Relaxed crystal structures

NiAlO2 (C2/m), relaxed in HSE06:
{"group": "C2/m", "cell": {"a": 11.474, "b": 2.846, "c": 4.895, "beta": 98.26}, "sites": [["Ni", "4i", 0.2502, 0, 0.7066], ["Al", "2a", 0, 0, 0], ["Al", "2d", 0, 0.5, 0.5], ["O", "4i", 0.0855, 0, 0.6944], ["O", "4i", 0.4152, 0, 0.8042]]}

CuAlO2 (R-3m), no spin, relaxed in HSE06:
{"group": "R-3m", "cell": {"a": 2.855, "c": 16.933}, "sites": [["Cu", "3a", 0, 0, 0], ["Al", "3b", 0, 0, 0.5], ["O", "6c", 0, 0, 0.1099]]}

CuBO2 (I-42d), relaxed in HSE06:
{"group": "I-42d", "cell": {"a": 4.341, "c": 6.816}, "sites": [["B", "4a", 0, 0, 0], ["Cu", "4b", 0, 0, 0.5], ["O", "8d", 0.1285, 0.25, 0.125]]}

NiBO2 (I-42d), relaxed in HSE06:
{"group": "I-42d", "cell": {"a": 4.323, "c": 6.787}, "sites": [["B", "4a", 0, 0, 0], ["Ni", "4b", 0, 0, 0.5], ["O", "8d", 0.1322, 0.25, 0.125]]}

ZnNiO2 (I41/amd), relaxed in HSE06:
{"group": "I4_1/amd", "origin": 1, "cell": {"a": 4.216, "c": 8.483}, "sites": [["Ni", "4a", 0, 0, 0], ["Zn", "4b", 0, 0, 0.5], ["O", "8e", 0, 0, 0.246]]}

ZrTiO2 (P-6), relaxed in r2SCAN:
{"group": "P-6", "cell": {"a": 5.138, "c": 6.09}, "sites": [["Ti", "1a", 0, 0, 0], ["Zr", "1b", 0, 0, 0.5], ["Ti", "2h", "1/3", "2/3", 0.2473], ["Zr", "2i", "2/3", "1/3", 0.247], ["O", "3j", 0.3864, 0.9903, 0], ["O", "3k", 0.4049, 0.9911, 0.5]]}

TiVO2 (P-6), relaxed in HSE06:
{"group": "P-6", "cell": {"a": 4.977, "c": 5.761}, "sites": [["Ti", "2g", 0, 0, 0.259], ["Ti", "1c", "1/3", "2/3", 0], ["V", "1d", "1/3", "2/3", 0.5], ["V", "1e", "2/3", "1/3", 0], ["V", "1f", "2/3", "1/3", 0.5], ["O", "6l", 0.3927, 0.0018, 0.2529]]}

NiVO2 (R-3m), relaxed in HSE06:
{"group": "R-3m", "cell": {"a": 2.977, "c": 14.963}, "sites": [["V", "3a", 0, 0, 0], ["Ni", "3b", 0, 0, 0.5], ["O", "6c", 0, 0, 0.2463]]}

NiVO2 (R-3m), relaxed in r2SCAN+U:
{"group": "R-3m", "cell": {"a": 2.988, "c": 15.016}, "sites": [["V", "3a", 0, 0, 0], ["Ni", "3b", 0, 0, 0.5], ["O", "6c", 0, 0, 0.2462]]}

BeNiO2 (P2/m), relaxed in HSE06:
{"group": "P2/m", "cell": {"a": 5.175, "b": 2.781, "c": 4.679, "beta": 91.79}, "sites": [["Ni", "1a", 0, 0, 0], ["Ni", "1e", 0.5, 0.5, 0], ["Be", "2m", 0.6982, 0, 0.411], ["O", "2m", 0.3602, 0, 0.266], ["O", "2n", 0.8167, 0.5, 0.2627]]}

CuCoO2 (R-3m), relaxed in HSE06:
{"group": "R-3m", "cell": {"a": 2.839, "c": 16.867}, "sites": [["Cu", "3a", 0, 0, 0], ["Co", "3b", 0, 0, 0.5], ["O", "6c", 0, 0, 0.1097]]}

TiVO2 (P63/mmc), relaxed in HSE06:
{"group": "P6_3/mmc", "cell": {"a": 2.887, "c": 10.722}, "sites": [["V", "2a", 0, 0, 0], ["Ti", "2d", "1/3", "2/3", 0.75], ["O", "4f", "1/3", "2/3", 0.1235]]}

MgTiO2 (P63/mmc), relaxed in HSE06:
{"group": "P6_3/mmc", "cell": {"a": 2.882, "c": 10.289}, "sites": [["Mg", "2a", 0, 0, 0], ["Ti", "2d", "1/3", "2/3", 0.75], ["O", "4f", "1/3", "2/3", 0.1167]]}

MgTiO2 (P63/mmc), relaxed in r2SCAN+U:
{"group": "P6_3/mmc", "cell": {"a": 2.898, "c": 10.341}, "sites": [["Mg", "2a", 0, 0, 0], ["Ti", "2d", "1/3", "2/3", 0.75], ["O", "4f", "1/3", "2/3", 0.1159]]}

MgTiO2 (P-1), relaxed in HSE06:
{"group": "P-1", "cell": {"a": 5.112, "b": 5.42, "c": 8.791, "alpha": 74.22, "beta": 89.87, "gamma": 81.37}, "sites": [["Mg", "1a", 0, 0, 0], ["Mg", "1f", 0.5, 0, 0.5], ["Mg", "2i", 0.0024, 0.9971, 0.6679], ["Mg", "2i", 0.4978, 0.0004, 0.1667], ["Ti", "2i", 0.218, 0.501, 0.5815], ["Ti", "2i", 0.2238, 0.4993, 0.2574], ["Ti", "2i", 0.2387, 0.4998, 0.9162], ["O", "2i", 0.1339, 0.2137, 0.4642], ["O", "2i", 0.1362, 0.2242, 0.1299], ["O", "2i", 0.1367, 0.2197, 0.7967], ["O", "2i", 0.3685, 0.7593, 0.042], ["O", "2i", 0.379, 0.7523, 0.3756], ["O", "2i", 0.3815, 0.7545, 0.7074]]}

MgTiO2 (R3m), relaxed in HSE06:
{"group": "R3m", "cell": {"a": 2.866, "c": 15.709}, "sites": [["Ti", "3a", 0, 0, 0], ["Mg", "3a", 0, 0, 0.8296], ["O", "3a", 0, 0, 0.4214], ["O", "3a", 0, 0, 0.2444]]}
